Relaxed structures from a DFT study of interstitial H at the (211) twin boundary in C11b MoSi2

They can include metastable forms and reference structures, such as a clean host or a free molecule. Learned potentials proposed many of the starting structures, and made any amorphous part.

A periodic cell (HMo54Si108), relaxed in r2SCAN with the first 27 atoms held:
163
Lattice="9.3072 3.9741 0 -2.8638 7.9482 0 0 0 25.7905" pbc="T T T"
Si 2.416 1.408 0
Mo 4.375 2.888 0
Si -0.39 4.099 0
Si 6.769 4.099 0
Si 4.564 5.382 0
Mo -0.637 6.862 0
Mo 6.523 6.862 0
Si 1.757 8.073 0
Si 6.712 9.357 0
Si 1.405 5.664 1.226
Si 8.564 5.664 1.226
Si 3.553 9.638 1.226
Mo 1.447 3.079 1.564
Mo 3.594 7.053 1.564
Mo 5.742 11.027 1.564
Si 3.587 4.451 1.991
Si -1.425 8.425 1.991
Si 5.735 8.425 1.991
Si 3.587 4.451 23.8
Si -1.425 8.425 23.8
Si 5.735 8.425 23.8
Mo 1.447 3.079 24.226
Mo 3.594 7.053 24.226
Mo 5.742 11.027 24.226
Si 1.405 5.664 24.564
Si 8.564 5.664 24.564
Si 3.553 9.638 24.564
Si 3.614 1.919 2.442
Si -1.398 5.893 2.443
Si 5.761 5.893 2.442
Mo 5.718 3.32 2.944
Mo 0.707 7.294 2.944
Mo 7.866 7.294 2.945
Si 0.691 4.712 3.421
Si 7.851 4.713 3.421
Si 2.839 8.686 3.421
Si 0.723 2.184 3.844
Si 2.871 6.158 3.843
Si 5.019 10.133 3.844
Mo 2.864 3.579 4.329
Mo -2.148 7.553 4.33
Mo 5.011 7.553 4.33
Si 5.006 4.989 4.825
Si -0.006 8.962 4.825
Si 7.153 8.963 4.827
Si 5.019 2.45 5.249
Si 0.007 6.424 5.249
Si 7.166 6.424 5.25
Mo 2.149 7.818 5.749
Mo 0.001 3.844 5.75
Mo 7.16 3.844 5.75
Si -0.003 1.264 6.211
Si 2.146 5.238 6.208
Si 4.294 9.213 6.211
Si 2.149 2.706 6.675
Si 4.297 6.682 6.675
Si 6.444 10.654 6.678
Mo 4.292 4.101 7.144
Mo -0.719 8.074 7.143
Mo 6.44 8.075 7.145
Si -0.725 5.494 7.641
Si 6.434 5.495 7.641
Si 1.424 9.468 7.639
Si -0.713 2.955 8.064
Si 6.448 2.956 8.065
Si 1.436 6.929 8.061
Mo 1.433 4.366 8.561
Mo 8.589 4.366 8.563
Mo 3.578 8.339 8.562
Si 1.429 1.78 9.035
Si 3.576 5.76 9.029
Si 5.718 9.735 9.046
Si 3.602 3.232 9.47
Si -1.412 7.203 9.475
Si 5.749 7.206 9.475
Mo 0.727 8.595 9.945
Mo -1.424 4.626 9.954
Mo 5.729 4.627 9.952
Si 0.68 6.024 10.444
Si 2.832 10.003 10.449
Si 7.831 6.021 10.451
Si 0.688 3.469 10.859
Si 7.871 3.493 10.899
Si 2.863 7.47 10.891
Mo 0.703 0.896 11.324
Mo 2.829 4.855 11.343
Mo 4.992 8.839 11.325
Si 2.9 2.261 11.665
Si -2.132 6.26 11.688
Si 5.027 6.258 11.682
Si -0.273 2.56 12.895
Si 4.71 3.854 12.895
H 1.837 4.244 12.895
Mo -0.027 5.046 12.895
Mo 7.087 5.053 12.895
Si 1.884 6.596 12.895
Si -0.335 7.819 12.896
Si 6.838 7.825 12.896
Mo 2.075 9.048 12.895
Si 4.044 10.512 12.895
Si 2.899 2.261 14.125
Si -2.133 6.26 14.102
Si 5.027 6.257 14.109
Mo 2.828 4.854 14.448
Mo 0.702 0.896 14.467
Mo 4.991 8.839 14.466
Si 0.688 3.469 14.931
Si 7.87 3.493 14.891
Si 2.862 7.47 14.899
Si 0.679 6.024 15.347
Si 7.83 6.021 15.34
Si 2.831 10.003 15.341
Mo -1.425 4.626 15.836
Mo 5.728 4.626 15.838
Mo 0.726 8.594 15.844
Si 3.601 3.232 16.321
Si -1.413 7.203 16.315
Si 5.749 7.206 16.316
Si 5.717 9.735 16.744
Si 1.428 1.78 16.755
Si 3.575 5.76 16.761
Mo 1.432 4.366 17.229
Mo 8.588 4.366 17.227
Mo 3.577 8.338 17.228
Si -0.714 2.955 17.727
Si 6.447 2.956 17.726
Si 1.435 6.929 17.73
Si -0.726 5.493 18.149
Si 6.433 5.494 18.149
Si 1.424 9.467 18.152
Mo 4.292 4.101 18.646
Mo -0.72 8.074 18.647
Mo 6.44 8.075 18.645
Si 2.148 2.706 19.116
Si 4.297 6.682 19.115
Si 6.443 10.655 19.112
Si -0.003 1.264 19.58
Si 2.145 5.238 19.582
Si 4.293 9.213 19.58
Mo 0.001 3.844 20.04
Mo 7.16 3.844 20.04
Mo 2.149 7.818 20.041
Si 5.019 2.45 20.541
Si 0.006 6.424 20.541
Si 7.166 6.425 20.54
Si 5.005 4.989 20.965
Si -0.007 8.962 20.965
Si 7.153 8.963 20.963
Mo 2.864 3.579 21.461
Mo -2.148 7.553 21.46
Mo 5.011 7.553 21.46
Si 0.723 2.184 21.947
Si 2.871 6.158 21.947
Si 5.019 10.133 21.946
Si 0.691 4.712 22.369
Si 7.85 4.713 22.368
Si 2.839 8.687 22.369
Mo 5.718 3.321 22.846
Mo 0.707 7.294 22.846
Mo 7.866 7.294 22.846
Si 3.614 1.919 23.348
Si -1.398 5.893 23.347
Si 5.761 5.893 23.348

A periodic cell (HMo54Si108), relaxed in r2SCAN with the first 27 atoms held:
163
Lattice="9.3072 3.9741 0 -2.8638 7.9482 0 0 0 25.7905" pbc="T T T"
Si 2.416 1.408 0
Mo 4.375 2.888 0
Si -0.39 4.099 0
Si 6.769 4.099 0
Si 4.564 5.382 0
Mo -0.637 6.862 0
Mo 6.523 6.862 0
Si 1.757 8.073 0
Si 6.712 9.357 0
Si 1.405 5.664 1.226
Si 8.564 5.664 1.226
Si 3.553 9.638 1.226
Mo 1.447 3.079 1.564
Mo 3.594 7.053 1.564
Mo 5.742 11.027 1.564
Si 3.587 4.451 1.991
Si -1.425 8.425 1.991
Si 5.735 8.425 1.991
Si 3.587 4.451 23.8
Si -1.425 8.425 23.8
Si 5.735 8.425 23.8
Mo 1.447 3.079 24.226
Mo 3.594 7.053 24.226
Mo 5.742 11.027 24.226
Si 1.405 5.664 24.564
Si 8.564 5.664 24.564
Si 3.553 9.638 24.564
Si 3.616 1.919 2.441
Si -1.396 5.894 2.442
Si 5.764 5.894 2.442
Mo 5.721 3.321 2.945
Mo 0.71 7.295 2.945
Mo 7.869 7.295 2.945
Si 0.695 4.713 3.422
Si 7.854 4.713 3.422
Si 2.843 8.687 3.421
Si 0.727 2.185 3.844
Si 2.875 6.159 3.844
Si 5.023 10.133 3.844
Mo 2.868 3.58 4.33
Mo -2.143 7.554 4.331
Mo 5.016 7.554 4.33
Si 5.011 4.99 4.825
Si -0.001 8.964 4.824
Si 7.159 8.963 4.826
Si 5.025 2.452 5.249
Si 0.013 6.425 5.25
Si 7.173 6.426 5.251
Mo 0.009 3.845 5.753
Mo 7.169 3.846 5.752
Mo 2.156 7.819 5.75
Si 0.005 1.266 6.213
Si 2.154 5.239 6.212
Si 4.301 9.214 6.211
Si 2.157 2.707 6.677
Si 4.305 6.682 6.678
Si 6.452 10.655 6.677
Mo 4.301 4.102 7.143
Mo -0.709 8.076 7.144
Mo 6.449 8.076 7.145
Si -0.711 5.491 7.636
Si 6.444 5.497 7.64
Si 1.434 9.469 7.629
Si -0.703 2.957 8.07
Si 6.458 2.959 8.065
Si 1.448 6.93 8.066
Mo 1.443 4.365 8.567
Mo 8.605 4.368 8.569
Mo 3.586 8.342 8.563
Si 3.589 5.764 9.045
Si 5.723 9.731 9.048
Si 1.437 1.788 9.05
Si -1.425 7.186 9.442
Si 3.618 3.235 9.463
Si 5.766 7.206 9.475
Mo 5.752 4.627 9.945
Mo -1.407 4.632 9.951
Mo 0.732 8.6 9.957
Si 0.71 6.013 10.446
Si 2.849 10.004 10.447
Si 7.855 6.028 10.456
Si 0.728 3.49 10.913
Si 7.885 3.498 10.906
Si 2.871 7.47 10.898
Mo 0.742 0.877 11.347
Mo 2.874 4.864 11.324
Mo 5.003 8.835 11.327
H -0.461 7.992 11.38
Si 2.942 2.326 11.684
Si -2.146 6.229 11.7
Si 5.052 6.255 11.676
Si -0.261 2.558 12.899
Si 4.702 3.851 12.92
Mo -0.063 5.049 12.918
Mo 7.087 5.056 12.897
Si 1.908 6.528 12.867
Si 6.838 7.811 12.917
Mo 2.084 9.028 12.899
Si 4.036 10.511 12.893
Si -0.231 7.762 13.286
Si 2.856 2.298 14.096
Si -2.162 6.25 14.105
Si 5.025 6.255 14.115
Mo 0.681 0.893 14.487
Mo 2.836 4.865 14.463
Mo 4.983 8.837 14.467
Si 0.695 3.494 14.899
Si 7.855 3.492 14.897
Si 2.856 7.457 14.889
Si 0.673 6.019 15.342
Si 7.824 6.028 15.347
Si 2.821 9.998 15.34
Mo -1.438 4.626 15.842
Mo 5.722 4.622 15.839
Mo 0.701 8.586 15.804
Si 3.59 3.228 16.315
Si -1.434 7.194 16.335
Si 5.738 7.204 16.321
Si 3.561 5.757 16.745
Si 5.705 9.731 16.748
Si 1.411 1.787 16.753
Mo 1.423 4.362 17.231
Mo 8.577 4.364 17.235
Mo 3.562 8.339 17.227
Si -0.723 2.956 17.725
Si 6.437 2.955 17.725
Si 1.425 6.93 17.721
Si -0.732 5.49 18.154
Si 6.425 5.493 18.152
Si 1.417 9.465 18.158
Mo 4.283 4.099 18.644
Mo -0.723 8.075 18.644
Mo 6.43 8.074 18.647
Si 2.141 2.706 19.113
Si 4.288 6.679 19.113
Si 6.435 10.653 19.114
Si -0.01 1.264 19.58
Si 2.138 5.238 19.579
Si 4.286 9.212 19.579
Mo -0.005 3.843 20.041
Mo 7.154 3.843 20.041
Mo 2.142 7.817 20.039
Si 5.013 2.45 20.54
Si 0.002 6.423 20.541
Si 7.16 6.423 20.54
Si 5 4.988 20.963
Si -0.012 8.962 20.965
Si 7.148 8.962 20.965
Mo 2.86 3.579 21.46
Mo -2.151 7.553 21.46
Mo 5.007 7.553 21.46
Si 0.719 2.184 21.947
Si 2.868 6.158 21.947
Si 5.015 10.132 21.947
Si 0.688 4.712 22.369
Si 7.847 4.712 22.369
Si 2.836 8.686 22.368
Mo 5.715 3.319 22.846
Mo 0.704 7.294 22.846
Mo 7.864 7.294 22.846
Si 3.612 1.919 23.347
Si -1.4 5.893 23.347
Si 5.759 5.893 23.347

A periodic cell (HMo54Si108), relaxed in r2SCAN with the first 27 atoms held:
163
Lattice="9.3072 3.9741 0 -2.8638 7.9482 0 0 0 25.7905" pbc="T T T"
Si 2.416 1.408 0
Mo 4.375 2.888 0
Si -0.39 4.099 0
Si 6.769 4.099 0
Si 4.564 5.382 0
Mo -0.637 6.862 0
Mo 6.523 6.862 0
Si 1.757 8.073 0
Si 6.712 9.357 0
Si 1.405 5.664 1.226
Si 8.564 5.664 1.226
Si 3.553 9.638 1.226
Mo 1.447 3.079 1.564
Mo 3.594 7.053 1.564
Mo 5.742 11.027 1.564
Si 3.587 4.451 1.991
Si -1.425 8.425 1.991
Si 5.735 8.425 1.991
Si 3.587 4.451 23.8
Si -1.425 8.425 23.8
Si 5.735 8.425 23.8
Mo 1.447 3.079 24.226
Mo 3.594 7.053 24.226
Mo 5.742 11.027 24.226
Si 1.405 5.664 24.564
Si 8.564 5.664 24.564
Si 3.553 9.638 24.564
Si 3.612 1.919 2.443
Si -1.4 5.893 2.443
Si 5.759 5.893 2.443
Mo 5.715 3.319 2.945
Mo 0.704 7.294 2.945
Mo 7.863 7.294 2.944
Si 0.688 4.712 3.421
Si 7.847 4.712 3.421
Si 2.836 8.686 3.421
Si 0.719 2.184 3.843
Si 2.867 6.158 3.843
Si 5.015 10.132 3.844
Mo 2.859 3.579 4.33
Mo -2.152 7.553 4.331
Mo 5.007 7.553 4.33
Si 5 4.988 4.827
Si -0.012 8.963 4.825
Si 7.147 8.962 4.825
Si 5.013 2.45 5.25
Si 0.002 6.423 5.249
Si 7.16 6.423 5.25
Mo -0.006 3.844 5.749
Mo 7.153 3.843 5.749
Mo 2.142 7.817 5.751
Si -0.011 1.265 6.21
Si 2.138 5.239 6.211
Si 4.285 9.213 6.211
Si 2.14 2.706 6.677
Si 4.288 6.679 6.677
Si 6.435 10.653 6.676
Mo 4.283 4.099 7.147
Mo -0.724 8.076 7.146
Mo 6.43 8.074 7.143
Si -0.732 5.491 7.636
Si 6.425 5.493 7.639
Si 1.416 9.466 7.633
Si -0.723 2.956 8.065
Si 6.437 2.955 8.065
Si 1.425 6.93 8.069
Mo 1.423 4.363 8.559
Mo 8.577 4.364 8.555
Mo 3.562 8.339 8.563
Si 1.411 1.787 9.037
Si 3.561 5.758 9.045
Si 5.705 9.732 9.042
Si 3.589 3.229 9.476
Si -1.435 7.194 9.455
Si 5.737 7.204 9.47
Mo -1.438 4.626 9.948
Mo 5.721 4.622 9.95
Mo 0.701 8.587 9.986
Si 0.672 6.02 10.448
Si 7.823 6.028 10.444
Si 2.82 9.999 10.45
Si 0.695 3.494 10.891
Si 7.855 3.493 10.893
Si 2.856 7.457 10.901
Mo 0.68 0.894 11.303
Mo 2.836 4.866 11.327
Mo 4.983 8.838 11.323
Si 2.856 2.299 11.695
Si -2.162 6.25 11.685
Si 5.025 6.256 11.675
Si -0.232 7.763 12.504
Si -0.262 2.559 12.891
Si 4.7 3.851 12.872
Mo -0.065 5.05 12.872
Mo 7.086 5.056 12.892
Si 1.906 6.528 12.923
Si 6.837 7.811 12.874
Mo 2.083 9.029 12.89
Si 4.035 10.512 12.896
Si 2.939 2.326 14.106
Si -2.149 6.229 14.09
Si 5.049 6.256 14.114
Mo 0.74 0.877 14.444
H -0.465 7.995 14.411
Mo 2.871 4.865 14.467
Mo 5 8.836 14.464
Si 0.725 3.49 14.878
Si 7.882 3.498 14.884
Si 2.869 7.471 14.892
Si 0.707 6.014 15.344
Si 7.853 6.028 15.334
Si 2.846 10.005 15.343
Mo -1.409 4.632 15.839
Mo 5.75 4.627 15.845
Mo 0.729 8.601 15.833
Si 3.615 3.236 16.327
Si -1.427 7.187 16.349
Si 5.764 7.206 16.315
Si 1.435 1.789 16.74
Si 3.586 5.764 16.746
Si 5.721 9.732 16.743
Mo 1.44 4.365 17.223
Mo 8.602 4.368 17.221
Mo 3.583 8.342 17.227
Si -0.705 2.957 17.72
Si 6.456 2.959 17.725
Si 1.446 6.931 17.724
Si -0.713 5.491 18.155
Si 6.442 5.497 18.15
Si 1.432 9.469 18.162
Mo 4.299 4.103 18.648
Mo -0.711 8.076 18.647
Mo 6.447 8.077 18.645
Si 2.155 2.707 19.113
Si 4.303 6.682 19.113
Si 6.45 10.655 19.113
Si 0.003 1.266 19.577
Si 2.152 5.24 19.578
Si 4.299 9.214 19.579
Mo 0.007 3.845 20.037
Mo 7.167 3.846 20.038
Mo 2.155 7.819 20.04
Si 5.024 2.452 20.541
Si 0.012 6.426 20.541
Si 7.171 6.426 20.539
Si 5.01 4.991 20.966
Si -0.002 8.964 20.966
Si 7.157 8.964 20.964
Mo 2.867 3.58 21.46
Mo -2.144 7.554 21.46
Mo 5.016 7.554 21.46
Si 0.726 2.185 21.946
Si 2.874 6.159 21.947
Si 5.022 10.133 21.946
Si 0.694 4.713 22.368
Si 7.854 4.713 22.368
Si 2.842 8.687 22.369
Mo 5.721 3.321 22.846
Mo 0.709 7.295 22.846
Mo 7.869 7.295 22.845
Si 3.616 1.92 23.349
Si -1.396 5.894 23.348
Si 5.763 5.894 23.348

A periodic cell (HMo54Si108), relaxed in r2SCAN with the first 27 atoms held:
163
Lattice="9.3072 3.9741 0 -2.8638 7.9482 0 0 0 25.7905" pbc="T T T"
Si 2.416 1.408 0
Mo 4.375 2.888 0
Si -0.39 4.099 0
Si 6.769 4.099 0
Si 4.564 5.382 0
Mo -0.637 6.862 0
Mo 6.523 6.862 0
Si 1.757 8.073 0
Si 6.712 9.357 0
Si 1.405 5.664 1.226
Si 8.564 5.664 1.226
Si 3.553 9.638 1.226
Mo 1.447 3.079 1.564
Mo 3.594 7.053 1.564
Mo 5.742 11.027 1.564
Si 3.587 4.451 1.991
Si -1.425 8.425 1.991
Si 5.735 8.425 1.991
Si 3.587 4.451 23.8
Si -1.425 8.425 23.8
Si 5.735 8.425 23.8
Mo 1.447 3.079 24.226
Mo 3.594 7.053 24.226
Mo 5.742 11.027 24.226
Si 1.405 5.664 24.564
Si 8.564 5.664 24.564
Si 3.553 9.638 24.564
Si 3.618 1.921 2.441
Si -1.393 5.895 2.442
Si 5.767 5.895 2.441
Mo 5.725 3.323 2.943
Mo 0.713 7.297 2.944
Mo 7.873 7.297 2.944
Si 0.698 4.715 3.423
Si 7.859 4.716 3.422
Si 2.847 8.689 3.421
Si 0.731 2.187 3.846
Si 2.88 6.161 3.843
Si 5.028 10.136 3.844
Mo 2.874 3.582 4.33
Mo -2.137 7.557 4.332
Mo 5.022 7.557 4.329
Si 5.019 4.993 4.824
Si 0.005 8.967 4.826
Si 7.166 8.967 4.827
Si 5.034 2.456 5.245
Si 0.02 6.429 5.252
Si 7.18 6.429 5.251
Mo 2.166 7.823 5.749
Mo 0.016 3.85 5.752
Mo 7.178 3.85 5.752
Si 0.015 1.27 6.215
Si 2.161 5.244 6.211
Si 4.313 9.219 6.21
Si 2.165 2.713 6.68
Si 4.316 6.686 6.674
Si 6.462 10.66 6.681
Mo 4.312 4.108 7.141
Mo 6.459 8.081 7.144
Mo -0.697 8.084 7.15
Si -0.706 5.502 7.644
Si 6.457 5.5 7.641
Si 1.456 9.48 7.616
Si -0.693 2.963 8.069
Si 6.473 2.964 8.065
Si 1.456 6.939 8.065
Mo 1.455 4.372 8.565
Mo 8.617 4.373 8.571
Mo 3.601 8.349 8.56
Si 1.442 1.796 9.047
Si 3.599 5.766 9.033
Si 5.744 9.742 9.049
Si 3.633 3.241 9.469
Si -1.389 7.213 9.484
Si 5.779 7.21 9.473
Mo -1.402 4.631 9.949
Mo 5.762 4.63 9.944
Mo 0.744 8.615 9.949
Si 0.7 6.025 10.434
Si 2.862 10.01 10.44
Si 7.871 6.027 10.457
Si 0.719 3.504 10.909
Si 7.896 3.497 10.911
Si 2.928 7.452 10.887
Mo 0.733 0.899 11.349
Mo 2.874 4.88 11.315
Mo 5.022 8.842 11.329
Si 2.869 2.336 11.677
Si -2.091 6.264 11.685
Si 5.074 6.256 11.676
H 0.831 8.222 11.73
Si -0.278 2.565 12.898
Si 4.689 3.85 12.905
Mo -0.077 5.062 12.909
Mo 7.079 5.052 12.901
Si 1.913 6.509 12.892
Si 6.828 7.812 12.918
Mo 2.082 9.008 12.878
Si 4.029 10.508 12.886
Si -0.395 7.726 13.137
Si 2.835 2.271 14.078
Si -2.207 6.228 14.131
Si 5.007 6.245 14.119
Mo 0.643 0.883 14.491
Mo 2.823 4.848 14.463
Mo 4.963 8.827 14.468
Si 0.68 3.485 14.903
Si 7.828 3.486 14.902
Si 2.833 7.452 14.9
Si 0.655 6.013 15.342
Si 2.801 9.99 15.342
Si 7.806 6.021 15.354
Mo -1.452 4.617 15.846
Mo 5.706 4.614 15.843
Mo 0.686 8.583 15.812
Si 3.574 3.215 16.312
Si -1.446 7.192 16.334
Si 5.722 7.196 16.324
Si 3.546 5.748 16.747
Si 1.396 1.778 16.75
Si 5.689 9.725 16.753
Mo 1.407 4.357 17.231
Mo 8.56 4.356 17.24
Mo 3.548 8.331 17.228
Si -0.735 2.948 17.731
Si 6.423 2.947 17.729
Si 1.412 6.923 17.723
Si -0.745 5.486 18.155
Si 6.412 5.487 18.154
Si 1.401 9.459 18.151
Mo 4.271 4.092 18.645
Mo -0.736 8.069 18.646
Mo 6.418 8.069 18.649
Si 2.13 2.7 19.113
Si 4.277 6.673 19.114
Si 6.424 10.648 19.116
Si -0.02 1.259 19.582
Si 2.128 5.233 19.579
Si 4.275 9.207 19.581
Mo -0.015 3.839 20.042
Mo 7.144 3.838 20.044
Mo 2.133 7.812 20.039
Si 5.004 2.445 20.54
Si -0.006 6.419 20.541
Si 7.152 6.419 20.542
Si 4.992 4.984 20.963
Si -0.019 8.959 20.965
Si 7.14 8.959 20.965
Mo 2.853 3.575 21.46
Mo -2.158 7.55 21.461
Mo 5.001 7.549 21.461
Si 0.714 2.181 21.948
Si 2.862 6.155 21.947
Si 5.009 10.129 21.948
Si 0.684 4.71 22.37
Si 7.843 4.71 22.37
Si 2.831 8.684 22.369
Mo 5.711 3.317 22.846
Mo 0.7 7.292 22.846
Mo 7.86 7.292 22.846
Si 3.609 1.917 23.347
Si -1.403 5.891 23.347
Si 5.756 5.891 23.346

A periodic cell (HMo54Si108), relaxed in r2SCAN with the first 27 atoms held:
163
Lattice="9.3072 3.9741 0 -2.8638 7.9482 0 0 0 25.7905" pbc="T T T"
Si 2.416 1.408 0
Mo 4.375 2.888 0
Si -0.39 4.099 0
Si 6.769 4.099 0
Si 4.564 5.382 0
Mo -0.637 6.862 0
Mo 6.523 6.862 0
Si 1.757 8.073 0
Si 6.712 9.357 0
Si 1.405 5.664 1.226
Si 8.564 5.664 1.226
Si 3.553 9.638 1.226
Mo 1.447 3.079 1.564
Mo 3.594 7.053 1.564
Mo 5.742 11.027 1.564
Si 3.587 4.451 1.991
Si -1.425 8.425 1.991
Si 5.735 8.425 1.991
Si 3.587 4.451 23.8
Si -1.425 8.425 23.8
Si 5.735 8.425 23.8
Mo 1.447 3.079 24.226
Mo 3.594 7.053 24.226
Mo 5.742 11.027 24.226
Si 1.405 5.664 24.564
Si 8.564 5.664 24.564
Si 3.553 9.638 24.564
Si 3.614 1.919 2.442
Si -1.398 5.893 2.443
Si 5.762 5.893 2.442
Mo 5.718 3.32 2.945
Mo 0.706 7.294 2.945
Mo 7.866 7.294 2.945
Si 0.691 4.712 3.421
Si 7.851 4.712 3.421
Si 2.839 8.686 3.421
Si 0.723 2.184 3.844
Si 2.871 6.158 3.843
Si 5.019 10.132 3.844
Mo 2.863 3.578 4.33
Mo -2.148 7.552 4.33
Mo 5.011 7.553 4.33
Si 5.006 4.989 4.824
Si -0.007 8.962 4.826
Si 7.153 8.962 4.826
Si 5.019 2.449 5.249
Si 0.006 6.423 5.251
Si 7.166 6.424 5.25
Mo 2.149 7.817 5.749
Mo 0.001 3.843 5.751
Mo 7.161 3.844 5.751
Si -0.003 1.264 6.212
Si 2.145 5.238 6.21
Si 4.293 9.212 6.211
Si 2.147 2.705 6.676
Si 4.296 6.679 6.676
Si 6.444 10.653 6.678
Mo 4.293 4.1 7.141
Mo -0.72 8.073 7.145
Mo 6.44 8.074 7.145
Si -0.726 5.492 7.642
Si 6.434 5.493 7.64
Si 1.424 9.465 7.637
Si -0.712 2.955 8.064
Si 6.448 2.955 8.063
Si 1.436 6.927 8.062
Mo 1.43 4.364 8.563
Mo 8.592 4.366 8.567
Mo 3.577 8.338 8.56
Si 1.425 1.785 9.046
Si 3.573 5.76 9.042
Si 5.718 9.732 9.046
Si 3.602 3.232 9.451
Si -1.412 7.202 9.473
Si 5.747 7.204 9.471
Mo 5.735 4.623 9.949
Mo 0.72 8.595 9.948
Mo -1.426 4.623 9.955
Si 0.68 6.022 10.449
Si 7.834 6.022 10.439
Si 2.827 9.997 10.442
Si 0.705 3.491 10.896
Si 7.863 3.485 10.902
Si 2.851 7.462 10.893
Mo 0.701 0.894 11.338
Mo 2.852 4.859 11.321
Mo 4.983 8.835 11.324
Si 2.955 2.308 11.652
Si -2.14 6.252 11.684
Si 5.027 6.255 11.672
H 1.407 1.73 12.896
Si -0.363 2.593 12.895
Si 4.696 3.857 12.895
Mo -0.063 5.048 12.895
Mo 7.074 5.041 12.895
Si 1.911 6.519 12.895
Si -0.297 7.731 12.896
Si 6.799 7.835 12.895
Mo 2.056 9.022 12.895
Si 4.022 10.501 12.895
Si 2.955 2.308 14.138
Si -2.141 6.252 14.106
Si 5.026 6.254 14.118
Mo 0.7 0.894 14.453
Mo 2.851 4.859 14.469
Mo 4.982 8.835 14.466
Si 0.704 3.491 14.894
Si 7.862 3.485 14.888
Si 2.851 7.462 14.897
Si 0.68 6.022 15.341
Si 2.827 9.997 15.348
Si 7.833 6.022 15.351
Mo -1.427 4.623 15.835
Mo 5.734 4.622 15.841
Mo 0.719 8.595 15.842
Si 3.601 3.232 16.34
Si -1.413 7.202 16.317
Si 5.746 7.204 16.32
Si 1.425 1.785 16.744
Si 3.572 5.76 16.748
Si 5.717 9.732 16.744
Mo 1.429 4.364 17.227
Mo 8.591 4.365 17.223
Mo 3.576 8.338 17.229
Si -0.712 2.955 17.726
Si 6.448 2.954 17.727
Si 1.435 6.927 17.728
Si -0.727 5.492 18.148
Si 6.434 5.493 18.151
Si 1.423 9.464 18.154
Mo 4.292 4.1 18.649
Mo -0.721 8.073 18.645
Mo 6.439 8.074 18.645
Si 2.147 2.705 19.114
Si 4.296 6.679 19.114
Si 6.444 10.653 19.112
Si -0.003 1.264 19.578
Si 2.145 5.238 19.58
Si 4.293 9.212 19.579
Mo 0.001 3.843 20.039
Mo 7.161 3.844 20.039
Mo 2.149 7.817 20.041
Si 5.019 2.449 20.541
Si 0.006 6.424 20.54
Si 7.166 6.424 20.54
Si 5.005 4.989 20.966
Si -0.007 8.962 20.964
Si 7.152 8.963 20.964
Mo 2.864 3.578 21.46
Mo -2.148 7.553 21.46
Mo 5.012 7.553 21.461
Si 0.723 2.184 21.946
Si 2.871 6.158 21.947
Si 5.019 10.132 21.947
Si 0.691 4.712 22.369
Si 7.851 4.712 22.368
Si 2.839 8.686 22.369
Mo 5.718 3.32 22.846
Mo 0.706 7.294 22.846
Mo 7.866 7.294 22.846
Si 3.614 1.919 23.348
Si -1.398 5.893 23.347
Si 5.762 5.893 23.348
